Relaxed surfaces of TaBe3N3 (P63/mmc)

Miller indices refer to the conventional cell with roughly a = 5.8 Å, c = 15.0 Å. A slab's termination, or an adsorbate's site, needn't be the most stable one. Unless it was free, the lattice is the bulk crystal's, which may come from another functional.

A (0001) slab (24 Be, 24 N and 8 Ta atoms), relaxed in r2SCAN with the first 21 atoms held:
56
Lattice="5.8416 0 0 -2.9208 5.059 0 0 0 28.6991" pbc="T T F"
Ta 1.421 0.82 11.77
Ta 4.421 0.82 11.77
Ta 0 3.373 11.77
Ta 2.921 3.419 11.77
N 2.921 1.686 13.152
N 0 1.759 13.218
N -1.397 4.179 13.218
N 1.397 4.179 13.218
Be 2.921 0.119 13.775
Be 1.563 2.47 13.775
Be 4.278 2.47 13.775
Be 0 1.713 14.924
Be -1.437 4.202 14.924
Be 1.437 4.202 14.924
N 0 0 15.507
N 2.921 0 15.507
N -1.46 2.53 15.507
N 1.46 2.53 15.507
Be 1.484 0.857 16.09
Be 4.358 0.857 16.09
Be 2.921 3.346 16.09
Be 1.612 0.93 7.659
Be 4.23 0.93 7.659
Be 2.921 3.198 7.659
N 0 0 7.809
N 2.921 0.027 8.072
N 1.484 2.516 8.072
N 4.358 2.516 8.072
Be 0 1.833 8.518
Be -1.333 4.143 8.518
Be 1.333 4.143 8.518
Be 2.921 0.109 9.805
Be 1.555 2.475 9.805
Be 4.287 2.475 9.805
N 0 1.753 10.306
N -1.403 4.183 10.306
N 1.403 4.183 10.306
N 2.921 1.686 10.412
Be -1.346 2.596 17.241
Be 1.346 2.596 17.241
Be 0 4.927 17.241
N 1.514 0.874 17.788
N 4.328 0.874 17.788
N 2.921 3.311 17.788
N 0 3.373 17.892
Ta 2.921 1.686 19.189
Ta 0 1.627 19.274
Ta -1.512 4.245 19.274
Ta 1.512 4.245 19.274
N 1.537 0.887 20.662
N 4.305 0.887 20.662
N 2.921 3.284 20.662
N 0 3.373 20.851
Be 2.921 0.04 21.099
Be 1.495 2.51 21.099
Be 4.347 2.51 21.099

A (10-10) slab (72 Be, 72 N and 24 Ta atoms), relaxed in r2SCAN:
168
Lattice="5.8416 0 0 0 14.9479 0 0 0 30.077" pbc="T T F"
Be 1.479 9.07 7.546
Be 1.479 13.352 7.546
N 1.847 7.585 7.598
Be 4.511 9.344 7.639
Be 4.511 13.077 7.639
N 1.847 14.836 7.598
N 0.078 9.821 8.178
N 3.094 9.802 8.16
N 0.078 12.601 8.178
N 3.094 12.62 8.16
Ta 2.919 3.737 8.395
Ta 5.768 3.737 8.429
Be 1.027 0.695 8.613
Be 1.027 6.779 8.613
Be 2.827 8.104 8.71
Be 2.827 14.318 8.71
Ta 1.588 11.211 9.048
Ta 4.432 11.211 9.125
N 1.413 2.288 9.172
N 4.354 2.377 9.204
N 4.354 5.097 9.204
N 1.413 5.185 9.172
Be 0.092 9.152 9.772
Be 0.092 13.27 9.772
Be 2.954 1.627 9.875
Be 2.954 5.847 9.875
N 0.075 7.491 9.91
N 0.075 14.931 9.91
Be 5.696 1.605 10.088
Be 5.696 5.869 10.088
N 2.977 0.021 10.223
N 2.977 7.453 10.223
Be 4.487 7.958 10.664
Be 4.487 14.463 10.664
Ta 1.441 3.737 10.831
Be 1.459 7.943 10.763
N 1.465 9.777 10.774
N 4.516 9.771 10.793
N 1.465 12.645 10.774
N 4.516 12.651 10.793
Be 1.459 14.479 10.763
Ta 4.355 3.737 10.882
Ta 0.069 11.211 11.595
Ta 2.973 11.211 11.551
N 2.925 2.233 11.72
N 5.838 2.341 11.691
N 5.838 5.133 11.691
N 2.925 5.241 11.72
Be 2.976 0.395 11.885
Be 2.976 7.079 11.885
Be 1.367 1.699 12.44
Be 1.367 5.775 12.44
Be 4.515 1.704 12.486
Be 4.515 5.77 12.486
Be 1.596 9.205 12.51
Be 4.345 9.194 12.49
Be 1.596 13.217 12.51
Be 4.345 13.228 12.49
N 1.47 7.488 12.552
N 4.458 7.48 12.572
N 1.47 14.933 12.552
N 4.458 14.942 12.572
N 0.05 9.785 13.234
N 0.05 12.637 13.234
N 2.968 9.827 13.297
N 2.968 12.595 13.297
Ta 0.016 3.737 13.446
Ta 2.933 3.737 13.379
Be 0.039 8.08 13.357
Be 0.039 14.342 13.357
Be 1.504 0.592 14.198
Be 4.415 0.588 14.207
N 1.553 2.294 14.184
N 4.337 2.295 14.191
N 1.553 5.18 14.184
N 4.337 5.179 14.191
Be 1.504 6.882 14.198
Be 4.415 6.886 14.207
Ta 1.464 11.211 14.173
Ta 4.454 11.211 14.165
Be 2.959 9.194 14.877
Be 2.959 13.228 14.877
N 0.039 0 15.039
N 2.953 0 15.039
N 0.039 7.474 15.039
N 2.953 7.474 15.039
Be 2.959 1.72 15.2
Be 2.959 5.754 15.2
Ta 1.464 3.737 15.904
Ta 4.454 3.737 15.912
Be 1.504 8.066 15.879
Be 4.415 8.062 15.87
N 1.553 9.768 15.893
N 4.337 9.769 15.886
N 1.553 12.654 15.893
N 4.337 12.652 15.886
Be 1.504 14.356 15.879
Be 4.415 14.36 15.87
Ta 0.016 11.211 16.631
Be 0.039 0.606 16.72
Be 0.039 6.868 16.72
Ta 2.933 11.211 16.698
N 0.05 2.311 16.843
N 2.968 2.353 16.78
N 2.968 5.121 16.78
N 0.05 5.163 16.843
N 1.47 0.014 17.525
N 4.458 0.006 17.505
N 1.47 7.459 17.525
N 4.458 7.468 17.505
Be 1.596 1.731 17.567
Be 4.345 1.72 17.587
Be 1.596 5.743 17.567
Be 4.345 5.754 17.587
Be 1.367 9.173 17.637
Be 4.515 9.178 17.591
Be 1.367 13.249 17.637
Be 4.515 13.243 17.591
Be 2.976 7.869 18.192
Be 2.976 14.553 18.192
N 2.925 9.707 18.357
N 5.838 9.815 18.386
N 5.838 12.607 18.386
N 2.925 12.714 18.357
Ta 0.069 3.737 18.482
Ta 2.973 3.737 18.526
Ta 1.441 11.211 19.247
Ta 4.355 11.211 19.195
Be 1.459 0.469 19.314
N 1.465 2.303 19.303
N 4.516 2.297 19.284
N 1.465 5.171 19.303
N 4.516 5.177 19.284
Be 1.459 7.005 19.314
Be 4.487 0.484 19.413
Be 4.487 6.99 19.413
N 2.977 7.494 19.854
N 2.977 14.927 19.854
Be 5.696 9.079 19.989
Be 5.696 13.343 19.989
N 0.075 0.017 20.167
N 0.075 7.457 20.167
Be 2.954 9.101 20.202
Be 2.954 13.321 20.202
Be 0.092 1.678 20.305
Be 0.092 5.796 20.305
N 1.413 9.762 20.905
N 4.354 9.851 20.873
N 4.354 12.571 20.873
N 1.413 12.659 20.905
Ta 1.588 3.737 21.029
Ta 4.432 3.737 20.952
Be 2.827 0.63 21.367
Be 2.827 6.844 21.367
Be 1.027 8.169 21.464
Be 1.027 14.253 21.464
Ta 5.768 11.211 21.648
Ta 2.919 11.211 21.682
N 0.078 2.347 21.899
N 3.094 2.328 21.917
N 0.078 5.127 21.899
N 3.094 5.146 21.917
Be 4.511 1.871 22.438
Be 4.511 5.603 22.438
N 1.847 0.111 22.479
Be 1.479 1.596 22.531
Be 1.479 5.878 22.531
N 1.847 7.362 22.479

A (10-11) slab (72 Be, 72 N and 24 Ta atoms), relaxed in r2SCAN with the first 66 atoms held:
168
Lattice="5.8416 0 0 2.9208 15.7807 0 0 0 29.0198" pbc="T T F"
Be 1.437 5.18 11.83
Be 4.405 5.18 11.83
N 2.921 8.19 11.896
N 5.842 8.229 11.986
Be 5.842 14.162 12.242
Be 4.484 11.688 12.329
Be 7.199 11.688 12.329
Ta 1.5 1.655 12.407
Ta 4.341 1.655 12.407
Be 5.842 3.779 12.386
N 5.842 0.068 12.784
N 2.921 5.458 12.828
N 5.842 5.458 12.828
N 2.921 10.933 12.824
N 4.381 13.348 12.828
N 7.302 13.348 12.828
N 5.842 15.763 12.832
N 5.842 10.847 12.872
Ta 4.341 9.26 13.249
Ta 7.342 9.26 13.249
Be 5.842 7.136 13.271
Be 4.278 15.008 13.327
Be 7.405 15.008 13.327
Be 2.921 12.534 13.414
N 5.842 2.686 13.671
N 2.921 2.726 13.761
Be 1.437 5.736 13.827
Be 4.405 5.736 13.827
Be 2.921 4.356 14.264
N 1.397 7.344 14.395
N 4.444 7.344 14.395
Be 1.357 3.025 14.613
Be 4.484 3.025 14.613
Be 5.842 10.935 14.556
Be 4.405 13.364 14.6
Be 7.279 13.364 14.6
Ta 2.921 0.837 14.825
Ta 5.842 0.822 14.868
N 4.444 14.987 15.125
N 7.239 14.987 15.125
N 1.46 4.647 15.224
N 4.381 4.647 15.224
N 2.921 12.537 15.224
N 5.842 12.537 15.224
N 4.444 10.087 15.324
N 7.239 10.087 15.324
Ta 2.921 8.472 15.58
Ta 5.842 8.457 15.624
Be 1.563 6.268 15.836
Be 4.278 6.268 15.836
Be 4.405 11.71 15.849
Be 7.279 11.71 15.849
Be 5.842 14.14 15.892
N 1.523 1.95 16.053
N 4.318 1.95 16.053
Be 5.842 4.938 16.184
Be 1.484 3.558 16.622
Be 4.358 3.558 16.622
N 5.842 6.568 16.688
N 2.921 6.607 16.778
Be 2.921 12.54 17.034
Be 4.278 10.066 17.121
Be 7.405 10.066 17.121
Ta 1.421 0.033 17.199
Ta 4.421 0.033 17.199
Be 2.921 2.157 17.178
Be 1.432 7.165 7.614
Be 4.409 7.165 7.614
N 2.921 1.722 7.739
Ta 1.446 3.256 7.677
Ta 4.396 3.256 7.677
Be 4.301 13.308 7.651
Be 7.382 13.308 7.652
Be 1.653 0.729 7.789
Be 4.189 0.729 7.789
N 5.842 1.457 7.805
N 5.842 12.569 7.832
N 5.842 6.831 7.854
N 2.921 7.205 7.992
N 2.921 12.454 7.977
N 4.433 14.918 8.111
N 7.25 14.918 8.111
Be 2.921 15.388 8.099
Ta 4.397 10.892 8.519
Ta 7.286 10.891 8.519
Be 2.921 8.751 8.641
Be 5.842 14.116 8.621
N 2.921 4.312 8.883
N 5.842 4.297 8.918
Be 2.921 6.179 9.313
Be 5.842 6.177 9.354
N 4.35 9.133 9.618
N 7.334 9.132 9.618
Be 2.921 12.609 9.735
Be 1.467 4.584 9.84
Be 4.375 4.584 9.84
Be 4.5 15.116 9.857
Be 7.183 15.116 9.857
Ta 5.842 2.375 9.976
Ta 2.921 2.373 10.053
N 1.402 0.864 10.435
N 4.44 0.864 10.435
N 1.541 6.198 10.419
N 4.301 6.198 10.419
N 2.921 14.187 10.422
N 4.313 11.751 10.503
N 7.37 11.751 10.503
N 5.842 14.18 10.459
Be 4.502 7.882 10.829
Be 7.181 7.881 10.829
Ta 5.842 10.126 10.806
Ta 2.921 10.123 10.858
Be 4.333 13.378 11.06
Be 7.351 13.378 11.06
Be 2.921 15.741 11.117
N 1.382 3.521 11.233
N 4.46 3.521 11.233
Be 2.921 6.597 11.56
N 2.921 3.833 17.597
N 5.842 3.871 17.567
N 5.842 9.294 17.592
N 4.373 11.7 17.6
N 7.31 11.7 17.6
N 2.921 14.139 17.624
N 5.842 14.206 17.588
N 2.921 9.212 17.703
Be 2.921 5.456 17.958
Ta 1.431 7.652 18.001
Ta 4.411 7.652 18.001
Be 5.842 10.946 18.098
Be 4.462 13.36 18.128
Be 7.221 13.36 18.128
N 2.921 1.026 18.512
N 5.842 1.029 18.562
Be 1.363 4.177 18.649
Be 4.479 4.177 18.649
Be 5.842 2.677 19.053
N 1.532 5.82 19.054
N 4.31 5.82 19.054
Be 4.444 11.689 19.435
Be 7.239 11.689 19.435
Be 2.921 9.1 19.527
Be 1.572 1.422 19.615
Be 4.27 1.422 19.615
Ta 2.921 14.955 19.644
Ta 5.842 14.874 19.68
N 1.388 3.086 19.929
N 4.454 3.086 19.929
N 5.842 10.788 19.875
N 4.296 13.282 19.881
N 7.387 13.282 19.881
N 4.317 8.245 20.204
N 7.366 8.245 20.204
N 2.921 10.771 20.198
Be 2.921 3.413 20.282
Ta 5.842 6.72 20.265
Ta 2.921 6.538 20.38
Be 4.596 9.857 20.405
Be 7.087 9.857 20.405
Be 2.921 12.518 20.424
N 1.439 0.177 20.767
N 4.403 0.176 20.767
Be 1.298 4.323 21.146
Be 4.544 4.323 21.146
N 2.921 4.774 21.317
N 5.842 5.246 21.497
Be 1.932 0.511 22.137
Be 3.908 0.511 22.136

A (10-13) slab (72 Be, 72 N and 24 Ta atoms), relaxed in r2SCAN with the first 66 atoms held:
168
Lattice="5.8416 0 0 2.9208 21.3021 0 0 0 26.3574" pbc="T T F"
N 1.397 4.652 11.267
N 4.444 4.652 11.267
Be 2.921 17.708 11.292
Be 4.405 19.137 11.522
Be 7.279 19.137 11.522
N 5.842 10.842 11.596
N 2.921 10.94 11.592
Be 1.563 9.945 11.698
Be 4.278 9.945 11.698
Be 5.842 20.638 11.656
N 4.318 14.754 11.808
N 7.365 14.754 11.808
Ta 4.421 12.527 11.969
Ta 7.262 12.527 11.969
Be 1.437 7.904 12.095
Be 4.405 7.904 12.095
N 2.921 6.885 12.28
N 5.842 6.885 12.28
N 4.381 17.536 12.28
N 7.302 17.536 12.28
Be 1.437 5.865 12.466
Be 4.405 5.865 12.466
Ta 1.421 1.242 12.592
Ta 4.421 1.242 12.592
N 4.444 20.317 12.753
N 7.239 20.317 12.753
Be 1.563 3.825 12.863
Be 4.278 3.825 12.863
Be 2.921 14.433 12.905
N 2.921 2.829 12.969
N 5.842 2.928 12.965
Be 4.358 15.935 13.039
Be 7.325 15.935 13.039
N 1.397 9.117 13.294
N 4.444 9.117 13.294
Be 5.842 17.363 13.269
Be 5.842 8.015 13.598
N 2.921 12.88 13.561
Be 4.278 18.709 13.556
Be 7.405 18.709 13.556
N 5.842 12.874 13.659
Ta 2.921 10.676 13.792
Ta 5.842 10.708 13.76
Be 2.921 6.073 13.898
N 1.46 5.082 14.055
N 4.381 5.082 14.055
N 2.921 15.734 14.055
N 5.842 15.734 14.055
Be 5.842 4.092 14.213
Ta 2.921 20.791 14.319
Ta 5.842 20.759 14.351
Be 2.921 2.15 14.513
N 2.921 18.587 14.55
N 5.842 18.593 14.452
Be 4.278 12.758 14.555
Be 7.405 12.758 14.555
N 1.523 1.048 14.817
N 4.318 1.048 14.817
Be 5.842 14.104 14.842
N 2.921 7.237 15.146
N 5.842 7.336 15.142
Be 4.358 15.533 15.072
Be 7.325 15.533 15.072
Be 1.357 6.34 15.248
Be 4.484 6.34 15.248
Be 2.921 17.034 15.206
N 5.776 4.297 7.599
Be 5.471 2.693 7.933
Be 5.757 0.189 8.02
N 2.906 14.547 8.015
N 5.79 14.56 8.022
Be 1.377 1.504 8.102
Be 4.367 13.717 8.234
Be 7.266 13.794 8.249
Be 1.442 10.48 8.329
Be 4.39 10.494 8.337
Ta 4.32 16.128 8.485
Ta 7.289 16.25 8.469
N 2.915 10.458 8.677
N 1.424 0.006 8.785
N 5.838 10.364 8.763
Ta 1.397 4.729 8.9
Ta 4.384 4.749 8.946
N 7.474 20.871 8.889
N 2.922 6.579 9.231
Be 7.807 19.204 9.231
N 1.49 2.68 9.264
N 4.399 2.678 9.265
Be 5.817 20.584 9.257
N 5.842 6.428 9.358
Be 1.383 7.281 9.413
Be 4.46 7.29 9.41
Be 5.973 18.096 9.625
N 4.383 12.717 9.678
N 7.28 12.733 9.685
Be 5.84 11.746 9.787
Be 2.91 11.788 9.762
Be 4.374 1.016 9.855
Be 2.919 9.394 9.938
Be 3.021 20.746 10.036
Be 1.519 1.081 10.056
Be 5.841 9.322 10.112
N 2.925 16.476 10.127
N 5.807 16.495 10.076
Ta 2.91 14.353 10.228
Ta 5.826 14.356 10.265
N 1.542 8.622 10.512
N 4.299 8.623 10.511
N 5.822 19.406 10.532
N 2.899 19.202 10.615
Be 2.921 7.322 10.725
Ta 2.937 3.108 10.778
Ta 5.848 3.068 10.815
Be 5.845 5.705 10.941
N 2.957 0.886 10.958
N 5.854 0.911 10.965
Be 7.182 16.41 11.049
Be 4.477 16.411 11.059
N 4.376 11.06 15.335
N 7.307 11.06 15.336
Ta 1.48 8.897 15.483
Ta 4.361 8.898 15.482
N 5.842 3.339 15.696
Be 1.396 4.252 15.742
Be 4.447 4.253 15.742
N 4.408 13.998 15.72
N 7.275 13.998 15.72
Be 1.163 2.154 16.01
Be 4.677 2.154 16.01
N 2.921 3.268 16.039
Ta 4.416 18.89 16.132
Ta 7.266 18.89 16.132
N 4.308 16.728 16.247
N 7.375 16.728 16.247
Be 2.92 10.999 16.466
Be 5.842 11.037 16.54
N 5.841 20.435 16.522
Be 2.921 13.639 16.583
N 1.535 5.537 16.827
N 4.307 5.538 16.828
N 2.921 20.404 16.823
Be 1.514 0.023 16.941
Be 4.328 0.023 16.94
Be 2.921 4.668 16.952
N 2.921 9.324 17.133
N 5.841 9.277 17.095
Be 4.582 14.889 17.116
Be 7.101 14.889 17.116
Be 2.921 2.108 17.392
Ta 5.843 6.999 17.444
Ta 2.918 7.111 17.413
N 1.451 1.512 17.559
N 4.39 1.512 17.559
N 2.921 12.194 17.55
N 2.921 14.908 17.815
Ta 2.92 16.811 17.762
Ta 5.841 17.25 17.811
N 5.842 11.898 17.928
Be 5.841 1.666 17.985
Be 1.413 9.019 18.029
Be 4.427 9.021 18.028
Be 4.384 12.235 18.029
Be 7.299 12.234 18.029
Be 2.92 19.266 18.178
N 4.285 18.328 18.342
N 7.398 18.329 18.342
N 1.446 7.54 18.674
N 4.395 7.543 18.668
